Relaxed structures: amorphous Ge49Sb15Se36

A learned potential made each cell by melting and quenching, and DFT then relaxed it at 0 K.

A cell of the glass, with its volume free (Ge48Sb14Se35), relaxed in r2SCAN+rVV10:
97
Lattice="13.7685 0 0 0 13.7685 0 0 0 13.7685" pbc="T T T"
Ge 0.009 2.91 0.32
Ge 3.903 10.142 0.437
Ge 1.402 4.843 0.604
Se 3.318 7.839 0.725
Ge 10.048 11.295 0.66
Ge 1.277 0.916 0.939
Ge 6.264 10.847 0.857
Sb 13.095 8.907 1.244
Ge 9.452 13.628 1.294
Se 13.495 12.931 1.355
Se 6.268 13.162 1.478
Ge 13.518 6.323 1.724
Ge 11.326 5.119 1.752
Ge 7.887 6.985 1.819
Sb 6.954 2.889 1.956
Ge 6.026 5.408 2
Ge 11.675 0.525 2.069
Se 2.591 11.338 2.066
Ge 12.247 2.923 2.24
Se 3.063 4.035 2.188
Ge 7.269 9.285 2.494
Ge 1.349 9.481 3.012
Ge 9.41 10.404 3.026
Ge 11.165 8.665 3.133
Sb 3.209 7.548 3.316
Sb 2.082 1.913 3.365
Sb 9.82 6.382 3.541
Ge 9.057 0.421 3.757
Sb 9.112 3.097 3.862
Ge 5.26 12.606 4.042
Se 11.285 13.37 4.22
Sb 0.529 6.033 4.284
Sb 5.334 9.366 4.314
Ge 5.09 5.244 4.495
Sb 5.045 1.681 4.556
Sb 13.463 3.242 4.561
Ge 12.657 8.149 4.99
Se 0.405 10 5.185
Ge 7.557 12.83 5.222
Ge 6.948 3.523 5.368
Se 6.537 7.19 5.395
Se 9.084 10.937 5.384
Se 0.493 13.52 5.944
Se 3.601 11.712 6.117
Se 10.955 5.205 6.63
Se 3.735 1.868 6.862
Ge 2.602 13.586 7.121
Se 10.857 0.995 7.247
Ge 11.818 7.36 7.163
Sb 5.964 10.863 7.18
Se 2.862 8.189 7.393
Ge 13.173 0.957 7.644
Sb 6.789 13.634 7.731
Ge 7.349 4.108 7.805
Se 0.301 3.311 7.895
Ge 6.067 6.925 7.876
Se 5.011 4.796 8.133
Se 11.697 10.999 8.36
Ge 10.25 8.946 8.464
Ge 1.965 6.186 8.611
Se 8.225 6.249 8.601
Ge 12.007 4.598 8.749
Ge 4.761 8.886 8.655
Sb 0.402 9.957 8.684
Ge 13.437 7.333 9.012
Ge 10.571 2.457 9.144
Se 8.045 10.038 9.079
Sb 8.917 12.514 9.306
Se 8.196 2.492 9.46
Se 2.414 13.151 9.479
Ge 0.394 0.522 9.872
Ge 0.679 2.92 10.368
Se 10.438 8.384 10.81
Se 2.949 3.245 11.014
Ge 4.203 8.504 11.048
Ge 11.363 10.927 10.959
Se 2.215 7.049 11.086
Se 13.753 10.134 11.329
Se 5.481 13.656 11.342
Ge 11.077 1.352 11.377
Se 11.131 5.079 11.509
Ge 12.755 7.666 11.477
Se 12.725 13.325 11.492
Ge 7.72 13.121 11.662
Se 6.438 3.941 11.923
Se 3.46 10.59 11.901
Ge 12.571 3.199 11.993
Se 6.08 7.558 12.12
Ge 2.949 5.168 12.458
Ge 9.107 1 12.906
Se 7.971 10.901 12.884
Se 2.711 13.65 13.163
Ge 5.298 5.567 13.297
Ge 8.161 3.225 13.391
Ge 4.875 1.018 13.475
Ge 9.883 5.026 13.55
Se 8.953 7.211 13.458

A cell of the glass, with its volume free (Ge50Sb16Se37), relaxed in r2SCAN+rVV10:
103
Lattice="13.9428 0 0 0 13.9428 0 0 0 13.9428" pbc="T T T"
Ge 9.772 0.689 0.088
Ge 1.077 13.651 0.096
Sb 4.399 3.609 0.169
Ge 6.295 8.916 0.18
Sb 9.074 3.371 0.351
Ge 12.801 12.541 0.423
Ge 7.535 6.772 0.541
Ge 11.853 8.652 0.536
Se 12.214 1.169 0.842
Se 4.004 9.017 0.912
Ge 6.657 2.256 1.036
Se 7.576 10.785 0.957
Sb 11.341 6.106 1.105
Ge 5.577 5.604 1.481
Sb 5.419 12.157 1.634
Se 0.721 7.459 1.815
Ge 1.445 0.692 2.464
Se 8.889 7.325 2.512
Se 1.6 10.972 2.467
Se 9.319 13.865 2.505
Ge 6.906 0.262 2.639
Ge 4.26 7.34 2.602
Se 11.774 9.795 2.63
Se 2.479 4.152 2.704
Se 3.833 0.69 2.787
Se 10.09 3.647 2.951
Ge 0.335 2.964 3.166
Ge 0.138 9.276 3.326
Ge 2.113 6.372 3.436
Se 6.289 4.426 3.463
Ge 8.465 5.325 3.754
Ge 5.714 10.652 3.941
Se 5.976 8.234 3.966
Ge 1.091 12.733 4.032
Sb 8.348 10.984 4.439
Ge 9.86 1.613 4.502
Se 12.494 5.838 4.454
Se 12.717 12.479 4.571
Ge 6.543 0.314 5.125
Ge 4.03 0.337 5.213
Ge 0.621 6.576 5.432
Ge 1.247 2.853 5.63
Ge 12.497 0.743 5.678
Se 7.711 2.364 5.73
Se 3.739 2.684 5.741
Se 3.045 8.702 5.758
Ge 4.074 10.865 5.774
Ge 0.623 9.044 5.896
Ge 8.94 6.067 6.054
Sb 8.918 8.781 6.191
Ge 2.322 12.713 6.266
Sb 11.728 9.762 6.427
Ge 11.366 5.773 6.54
Sb 7.804 12.569 6.802
Se 0.63 1.07 7.109
Se 1.206 4.915 7.061
Se 11.236 3.551 7.438
Se 5.17 5.129 7.388
Ge 5.829 10.916 7.527
Se 11.004 0.003 7.553
Ge 7.583 5.109 7.937
Ge 11.848 7.654 8.084
Ge 3.957 2.968 8.26
Ge 11.409 11.738 8.324
Ge 7.619 9.302 8.447
Sb 6.004 1.107 8.633
Sb 4.434 7.341 8.667
Sb 8.359 2.663 8.919
Sb 13.086 3.369 9.284
Se 3.123 13.688 9.38
Ge 7.865 6.976 9.51
Ge 4.606 11.671 9.514
Ge 13.771 7.441 9.628
Se 2.633 10.235 9.577
Ge 9.402 10.713 9.552
Ge 2.17 6.636 10.005
Ge 10.346 6.875 10.015
Ge 13.144 11.707 10.227
Ge 12.452 5.609 10.642
Ge 1.647 12.166 10.629
Se 2.113 4.335 10.695
Ge 10.683 9.091 10.95
Se 11.478 2.096 10.973
Ge 13.121 9.388 11.02
Se 8.303 12.382 10.95
Sb 5.774 6.769 11.177
Sb 5.026 0.763 11.417
Se 8.023 3.626 11.4
Sb 5.401 3.792 11.369
Se 5.841 9.434 11.805
Ge 5.713 11.959 11.787
Se 11.889 12.76 12
Se 2.504 7.546 12.185
Se 1.15 1.499 12.383
Ge 12.942 2.426 12.843
Se 2.549 12.043 12.865
Ge 2.099 5.278 13.03
Ge 9.471 5.921 13.029
Sb 13.253 5.094 13.127
Ge 9.627 11.966 13.091
Se 9.812 9.248 13.184
Se 7.037 0.574 13.264
Se 13.731 9.585 13.316

A cell of the glass, with its volume free (Ge48Sb14Se35), relaxed in r2SCAN+rVV10:
97
Lattice="13.6849 0 0 0 13.6849 0 0 0 13.6849" pbc="T T T"
Se 8.383 2.49 0.096
Ge 0.828 10.454 0.206
Ge 7.672 4.737 0.267
Se 7.501 10.231 0.307
Sb 3.514 10.453 0.451
Se 0.088 8.238 0.691
Ge 0.288 0.969 0.83
Ge 4.383 1.016 1.183
Se 12.902 5.048 1.21
Ge 7.371 8.025 1.4
Se 6.951 13.322 1.619
Se 2.063 2.347 1.664
Ge 10.862 13.069 1.687
Ge 5.036 7.144 1.757
Ge 10.821 6.118 1.923
Sb 13.408 12.207 1.891
Sb 11.775 1.87 2.147
Se 10.354 9.886 2.093
Ge 6.107 4.931 2.195
Ge 7.832 1.756 2.5
Se 5.443 2.73 2.88
Se 2.644 5.2 3.01
Se 9.817 4.264 3.13
Ge 13.673 8.269 3.125
Ge 3.46 10.827 3.124
Ge 0.381 5.827 3.176
Sb 5.912 10.013 3.634
Ge 9.883 11.752 3.564
Se 3.213 13.194 3.605
Ge 7.381 12.234 3.744
Ge 3.634 7.257 3.804
Se 8.123 7.736 3.842
Sb 11.055 8.079 3.872
Ge 7.849 5.362 3.969
Ge 2.004 9.142 4.303
Sb 13.053 1.373 4.749
Sb 0.111 12.154 4.748
Se 13.474 4.549 5.074
Se 6.786 0.231 5.422
Sb 11.374 10.819 5.602
Ge 11.442 5.805 5.677
Ge 4.497 13.311 5.662
Sb 10.357 1.375 5.802
Se 4.74 6.404 5.788
Se 8.202 4.586 6.202
Ge 5.973 9.737 6.308
Se 3.217 1.38 6.637
Ge 1.387 8.533 6.642
Se 8.179 10.708 6.608
Se 4.23 11.321 6.948
Ge 12.837 7.527 6.99
Ge 10.973 12.88 7.195
Ge 3.027 6.806 7.408
Se 1.877 4.605 7.754
Ge 6.695 5.441 7.94
Ge 11.426 4.83 7.983
Ge 11.061 2.445 8.169
Ge 6.645 8.144 8.214
Se 1.435 12.21 8.251
Se 13.397 1.872 8.392
Se 6.305 2.341 8.367
Ge 7.212 11.958 8.518
Ge 13.6 5.818 8.646
Ge 12.98 13.216 8.645
Sb 11.104 8.839 8.66
Ge 1.325 9.83 8.754
Ge 4.13 1.457 8.864
Se 9.579 12.723 9.217
Ge 4.416 7.549 9.353
Ge 10.392 6.34 9.581
Ge 2.9 3.503 9.788
Se 7.449 9.804 9.914
Ge 9.694 1.414 9.993
Se 8.156 5.611 10.04
Se 3.206 9.429 10.243
Ge 13.188 9.107 10.257
Sb 4.516 12.778 10.266
Ge 7.322 2.094 10.541
Se 4.27 5.28 10.691
Ge 12.766 13.179 11.058
Sb 0.279 6.659 11.184
Se 1.066 3.184 11.491
Se 6.601 13.671 11.53
Se 11.584 5.702 11.596
Ge 6.328 3.984 11.948
Ge 5.96 10.197 12.032
Ge 12.981 10.9 11.955
Ge 0.931 0.756 12.05
Se 5.63 7.771 12.218
Sb 11.019 1.047 12.253
Se 2.932 13.183 12.397
Se 10.727 10.448 12.475
Se 4.499 2.568 12.717
Ge 9.562 12.52 13.221
Ge 2.637 4.106 13.49
Sb 9.233 6.852 13.52
Ge 3.455 7.703 13.542

A cell of the glass, with its volume free (Ge50Sb16Se37), relaxed in r2SCAN+rVV10:
103
Lattice="14.0996 0 0 0 14.0996 0 0 0 14.0996" pbc="T T T"
Se 2.518 7.392 0.157
Ge 6.494 6.525 0.255
Ge 10.655 12.939 0.477
Ge 13.737 6.596 0.602
Ge 4.719 8.206 0.622
Sb 3.375 12.436 0.632
Ge 2.373 1.758 0.726
Se 8.246 8.139 0.673
Se 4.534 0.658 1.207
Se 13.695 9.504 1.314
Se 8.408 13.543 1.301
Sb 0.873 13.725 1.422
Ge 9.203 3.511 1.609
Se 2.312 3.858 1.844
Ge 11.324 10.009 1.788
Se 12.977 2.146 1.907
Ge 7.214 4.951 1.991
Ge 8.971 1.295 2.677
Se 5.753 3.203 2.669
Se 12.079 12.231 2.949
Ge 0.285 3.78 3.023
Se 13.646 6.01 3.02
Sb 4.97 8.679 3.33
Ge 0.195 10.892 3.273
Se 2.835 10.329 3.407
Ge 11.266 1.865 3.596
Se 10.568 4.243 3.564
Se 11.374 8.329 3.82
Se 8.313 10.638 3.777
Se 7.59 6.235 3.992
Se 3.651 6.586 3.966
Se 5.453 13.008 4.198
Se 1.286 13.69 4.162
Ge 7.366 2.32 4.29
Ge 10.535 12.828 4.838
Ge 5.404 5.185 5.042
Ge 9.803 9.515 5.178
Ge 13.216 9.477 5.173
Ge 3.177 12.08 5.173
Se 3.833 2.442 5.348
Se 0.415 3.447 5.388
Ge 8.709 4.269 5.351
Ge 6.81 11.337 5.638
Ge 1.721 1.447 5.739
Sb 12.135 0.775 5.891
Sb 5.827 0.837 5.986
Sb 0.812 7.389 6.033
Se 11.388 10.949 6.343
Se 9.897 1.91 6.698
Se 8.824 8.111 6.737
Ge 6.079 9.013 6.826
Se 8.249 12.825 6.925
Ge 10.946 6.748 7.059
Se 3.595 9.866 7.139
Se 5.85 6.253 7.351
Se 1.021 12.211 7.937
Ge 1.329 0.465 8.085
Ge 2.296 8.092 8.194
Sb 13.959 5.885 8.38
Se 9.369 5.458 8.576
Ge 10.336 3.214 8.692
Sb 2.163 4.13 8.687
Ge 3.874 6.208 8.67
Se 11.835 8.242 8.838
Se 3.544 0.917 8.932
Ge 4.394 11.432 8.935
Sb 11.553 13.591 8.872
Ge 6.876 12.596 8.995
Ge 12.729 3.544 9.091
Se 6.581 10.083 9.096
Ge 13.484 1.234 9.429
Ge 9.964 9.702 9.55
Sb 13.293 11.479 9.829
Sb 8.279 2.215 10.008
Sb 1.395 8.752 10.711
Se 8.454 7.902 10.761
Ge 9.994 0.358 10.903
Ge 10.028 6.026 10.942
Sb 5.079 7.049 10.885
Ge 3.496 10.478 11.129
Se 8.479 12.613 11.218
Ge 3.399 0.545 11.288
Ge 13.171 4.525 11.315
Ge 1.532 4.555 11.27
Ge 12.347 7.031 11.472
Se 5.717 0.341 11.719
Se 11.372 10.062 11.657
Ge 8.695 4.089 11.892
Ge 2.676 6.712 11.955
Sb 13.703 1.269 12.117
Ge 2.489 12.523 12.163
Ge 6.418 5.156 12.282
Ge 2.4 2.486 12.454
Sb 13.963 12.489 12.458
Ge 7.954 9.354 12.755
Ge 9.655 11.229 12.849
Ge 11.124 0.925 13.054
Sb 5.432 10.281 13.11
Se 4.705 3.679 13.245
Ge 10.348 3.234 13.562
Ge 6.276 1.74 13.68
Ge 12.453 4.507 13.703
Se 11.276 6.688 13.928

A cell of the glass, with its volume free (Ge48Sb14Se35), relaxed in r2SCAN+rVV10:
97
Lattice="13.8751 0 0 0 13.8751 0 0 0 13.8751" pbc="T T T"
Ge 13.698 1.562 0.142
Ge 10.436 6.795 0.591
Ge 4.506 9.331 0.555
Se 10.172 0.351 0.701
Se 6.938 2.434 0.746
Ge 3.345 3.215 0.948
Ge 11.708 4.737 1.199
Se 3.729 7.087 1.254
Se 12.366 9.099 1.437
Se 6.408 12.274 1.473
Se 2.371 12.392 1.486
Ge 0.086 5.555 1.65
Ge 8.139 4.114 1.834
Ge 7.113 7.458 2.096
Se 9.43 8.026 2.37
Ge 4.443 11.129 2.36
Se 4.295 1.575 2.473
Ge 1.597 3.875 2.55
Sb 13.842 1.777 2.834
Sb 10.404 3.079 2.804
Ge 13.586 7.655 2.89
Ge 2.273 0.472 3.005
Se 6.671 5.389 3.264
Se 1.661 9.053 3.255
Ge 10.599 11.894 3.29
Se 13.105 12.201 3.447
Ge 3.213 7.192 3.555
Se 6.519 9.172 3.758
Se 9.82 0.172 4.447
Ge 2.53 5.006 4.493
Ge 4.236 11.836 4.794
Sb 10.756 4.92 4.948
Sb 6.709 2.738 5.136
Ge 4.823 8.133 5.108
Se 2.482 13.425 5.186
Sb 12.74 7.463 5.391
Se 10.861 10.269 5.375
Sb 6.814 12.613 5.351
Ge 13.112 11.359 5.656
Ge 4.543 4.241 5.822
Ge 0.551 5.439 5.936
Ge 0.903 9.294 5.934
Sb 12.859 3.221 5.97
Ge 3.413 9.91 6.08
Ge 8.566 4.343 6.377
Ge 5.552 6.362 6.669
Se 7.907 6.614 6.727
Ge 10.179 13.641 6.735
Se 12.601 13.59 6.942
Se 7.395 10.697 7.083
Ge 9.693 11.301 7.247
Sb 6.195 0.868 7.285
Se 3.383 3.195 7.632
Ge 1.021 6.1 8.25
Se 4.287 10.248 8.256
Se 11.13 6.694 8.445
Se 0.545 8.532 8.417
Ge 12.059 3.132 8.541
Ge 9.589 3.461 8.451
Sb 8.73 0.944 8.649
Se 4.916 6.608 8.94
Ge 3.123 5.087 9.083
Se 10.85 10.59 9.156
Ge 12.872 5.274 9.416
Sb 13.112 0.807 9.493
Ge 2.337 9.757 9.494
Se 1.288 11.849 9.755
Se 7.893 8.382 10.111
Ge 7.161 12.486 10.09
Ge 9.586 6.747 10.29
Se 8.699 4.501 10.415
Ge 9.585 11.923 10.826
Se 1.845 2.138 10.908
Se 2.867 8.354 11.317
Ge 11.241 13.824 11.302
Ge 2.92 4.33 11.419
Se 5.195 3.573 11.567
Se 12.509 9.04 11.592
Se 5.853 10.768 11.596
Se 6.935 0.322 11.912
Ge 12.834 5.27 11.853
Ge 11.195 7.126 12.122
Ge 1.124 12.202 12.137
Sb 9.839 1.927 12.516
Ge 7.709 9.19 12.481
Se 9.549 10.711 12.887
Ge 12.087 3.286 13.103
Sb 1.153 6.082 13.135
Ge 5.611 12.672 13.129
Ge 2.155 1.703 13.247
Sb 2.095 9.949 13.201
Ge 3.147 13.309 13.166
Ge 13.809 8.461 13.495
Ge 6.363 6.875 13.594
Sb 12.499 13.078 13.601
Se 8.536 5.453 13.67
Ge 5.436 4.259 13.863

A cell of the glass, with its volume free (Ge50Sb16Se37), relaxed in r2SCAN+rVV10:
103
Lattice="13.9912 0 0 0 13.9912 0 0 0 13.9912" pbc="T T T"
Ge 4.79 13.915 0.125
Sb 1.819 11.545 0.218
Ge 12.19 13.55 0.285
Sb 2.071 0.393 0.35
Sb 8.894 9.106 0.367
Ge 11.853 9.543 0.459
Se 9.158 5.536 1.019
Ge 11.532 5.346 1.083
Ge 6.194 12.104 1.126
Sb 9.6 13.242 1.139
Se 5.718 6.331 1.235
Se 5.611 1.752 1.474
Ge 13.45 1.42 1.582
Ge 5.051 9.973 1.662
Se 2.504 3.973 1.834
Ge 6.885 8.404 2.026
Se 13.512 8.825 2.263
Ge 3.332 1.788 2.366
Ge 1.191 10.625 2.606
Sb 8.778 2.857 2.809
Se 2.242 7.202 2.955
Sb 10.32 11.186 3.224
Sb 11.335 1.459 3.271
Ge 3.256 9.357 3.354
Sb 12.728 5.596 3.525
Ge 6.615 12.82 3.509
Se 0.721 0.366 3.704
Ge 3.376 5.222 3.653
Se 4.248 12.639 4.117
Se 5.686 5.267 4.171
Se 10.774 7.131 4.219
Ge 0.143 12.153 4.267
Ge 7.716 0.98 4.393
Se 7.151 8.45 4.416
Ge 12.109 9.193 4.353
Ge 3.621 0.89 4.725
Sb 7.966 10.887 4.909
Se 8.658 4.29 5.02
Sb 12.541 3.153 5.199
Sb 11.669 12.874 5.166
Ge 5.757 1.719 5.65
Se 2.65 4.098 5.639
Ge 3.329 9.689 5.836
Ge 5.038 4.017 6.111
Ge 1.376 11.185 6.168
Se 9.289 0.679 6.304
Ge 10.135 3.013 6.374
Sb 0.081 7.464 6.362
Se 2.696 7.52 6.827
Ge 2.328 0.772 6.948
Se 5.289 10.189 7.06
Ge 11.546 11.125 7.3
Ge 13.702 9.885 7.38
Ge 9.268 10.041 7.474
Se 6.187 0.52 7.645
Ge 10.573 7.838 7.731
Se 2.218 12.518 7.937
Se 5.555 5.032 8.201
Se 8.838 6.168 8.197
Se 12.288 0.907 8.258
Se 0.55 3.785 8.256
Ge 4.135 1.235 8.589
Ge 0.6 1.407 8.605
Ge 9.949 4.099 8.647
Ge 12.721 6.746 8.616
Se 8.13 11.974 9.083
Ge 11.96 12.689 9.215
Ge 3.928 7.768 9.27
Ge 4.666 11.415 9.295
Ge 4.35 3.457 9.562
Se 8.366 2.646 9.691
Ge 0.62 10.11 9.675
Ge 2.057 4.269 10.063
Sb 12.107 4.59 10.206
Ge 10.046 8.557 10.198
Se 2.971 9.884 10.333
Se 13.838 7.904 10.509
Se 7.574 8.63 10.471
Ge 3.896 13.655 10.464
Ge 2.094 6.663 10.719
Ge 6.823 10.999 10.95
Ge 13.731 12.108 10.947
Sb 9.857 12.861 10.858
Sb 1.413 0.523 11.197
Se 5.123 6.193 11.511
Se 10.879 10.426 11.488
Ge 10.723 6.516 11.58
Se 5.713 0.5 11.903
Ge 7.814 3.513 11.881
Se 1.489 3.059 12.007
Se 12.125 0.6 12.057
Sb 5.145 3.418 12.149
Ge 10.875 2.717 12.232
Ge 8.693 5.71 12.654
Ge 7.169 7.666 12.724
Se 1.851 6.654 13.142
Se 8.839 1.937 13.428
Se 12.256 7.127 13.44
Se 4.366 9.459 13.426
Ge 13.283 11.462 13.363
Ge 4.17 7.08 13.53
Ge 8.068 11.517 13.548
Se 12.529 3.541 13.903
